Relaxed structures: In0.625Ga0.375As0.9375P0.0625/Al0.4375Ga0.5625Sb on GaSb(001)

Each layer is strained to the substrate's lattice, and an alloy is one quasirandom cell.

Bulk In0.625Ga0.375As0.9375P0.0625, strained in its (001) plane (15 As, 6 Ga, 10 In and 1 P atoms), relaxed in r2SCAN+rVV10:
32
Lattice="8.6394 0 0 0 8.6394 0 0 0 11.3965" pbc="T T T"
Ga 4.365 4.355 0.669
In 8.604 4.356 0.666
Ga 4.4 8.598 0.703
In 8.558 8.597 0.699
As 2.259 0.001 1.99
As 2.263 4.318 1.997
As 6.382 4.426 2.117
P 6.375 8.528 2.108
In 6.438 2.111 3.479
In 2.197 2.156 3.505
In 2.192 6.484 3.497
Ga 6.431 6.527 3.465
As 8.516 6.491 4.846
As 4.432 6.49 4.915
As 4.325 2.156 5.036
As 8.631 2.155 4.965
In 8.59 4.361 6.438
In 4.362 4.362 6.461
In 4.356 8.603 6.473
In 8.597 8.603 6.45
As 2.164 4.43 7.918
As 2.164 8.532 7.919
As 6.47 0.002 8.032
As 6.47 4.317 8.031
In 2.2 2.155 9.326
Ga 6.452 2.159 9.338
Ga 2.193 6.488 9.306
Ga 6.456 6.479 9.316
As 0.001 6.486 10.537
As 8.533 2.15 10.649
As 4.332 6.484 10.69
As 4.44 2.151 10.802

A superlattice of the two layers (10 Al, 22 As, 23 Ga, 15 In, 2 P and 24 Sb atoms), relaxed in r2SCAN:
96
Lattice="8.6394 0 0 0 8.6394 0 0 0 35.577" pbc="T T T"
In 8.614 4.339 0.649
Ga 4.353 4.338 0.652
Ga 4.397 8.605 0.696
In 8.564 8.61 0.684
As 2.262 4.319 2.007
As 2.258 8.637 2.001
As 6.382 4.412 2.097
P 6.377 8.54 2.097
In 6.437 2.113 3.494
In 2.195 2.155 3.516
In 2.188 6.483 3.51
Ga 6.432 6.526 3.454
As 4.437 6.49 4.917
As 8.509 6.491 4.851
As 4.323 2.156 5.049
As 8.63 2.156 4.976
In 8.585 4.363 6.447
In 4.366 4.365 6.473
In 4.359 8.6 6.484
In 8.592 8.602 6.459
As 2.162 4.43 7.927
As 2.162 8.533 7.928
As 6.471 0.002 8.048
As 6.471 4.319 8.047
In 2.197 2.156 9.342
Ga 2.191 6.488 9.316
Ga 6.457 6.48 9.336
Ga 6.452 2.16 9.358
As 0.001 6.484 10.56
As 8.531 2.152 10.676
As 4.331 6.484 10.705
As 4.438 2.152 10.821
Ga 4.365 4.36 12.085
In 8.601 4.36 12.094
Ga 4.401 8.595 12.12
In 8.557 8.594 12.12
As 2.267 4.324 13.418
As 2.262 8.637 13.408
As 6.374 4.437 13.547
P 6.369 8.521 13.533
In 6.426 2.113 14.891
In 2.206 2.156 14.915
In 2.198 6.487 14.925
Ga 6.417 6.533 14.917
As 8.526 6.495 16.298
As 8.628 2.154 16.375
As 4.413 6.495 16.4
As 4.326 2.152 16.476
Al 8.606 4.339 17.63
Al 8.616 8.626 17.65
Ga 4.353 4.338 17.727
Ga 4.34 8.625 17.751
Sb 2.144 4.348 19.18
Sb 2.14 8.614 19.21
Sb 6.497 0.002 19.261
Sb 6.496 4.322 19.251
Al 2.155 2.169 20.726
Ga 6.482 2.166 20.776
Ga 2.156 6.472 20.756
Ga 6.483 6.477 20.775
Sb 0.002 2.17 22.297
Sb 4.317 2.163 22.292
Sb 0.004 6.471 22.297
Sb 4.315 6.478 22.292
Ga 4.321 4.322 23.828
Ga 8.638 4.323 23.833
Al 0 8.638 23.834
Ga 4.321 8.638 23.826
Sb 2.169 0.001 25.368
Sb 2.162 4.32 25.361
Sb 6.478 4.325 25.367
Sb 6.471 8.63 25.376
Al 2.163 2.162 26.913
Al 6.478 2.161 26.919
Al 2.16 6.477 26.911
Ga 6.472 6.473 26.916
Sb 0.004 2.161 28.469
Sb 4.318 2.165 28.46
Sb 4.323 6.474 28.457
Sb 8.632 6.477 28.461
Ga 4.324 -0.001 29.981
Al 0.006 4.321 30.027
Ga 4.32 4.32 29.995
Al 0.001 8.637 30.018
Sb 2.195 0.003 31.539
Sb 6.45 0.003 31.535
Sb 6.452 4.313 31.541
Sb 2.194 4.316 31.566
Al 2.218 2.146 33.126
Ga 6.43 2.157 33.078
Ga 2.217 6.492 33.075
Ga 6.434 6.478 33.056
Sb 8.612 2.145 34.535
Sb 8.636 6.486 34.483
Sb 4.364 2.142 34.731
Sb 4.337 6.485 34.673
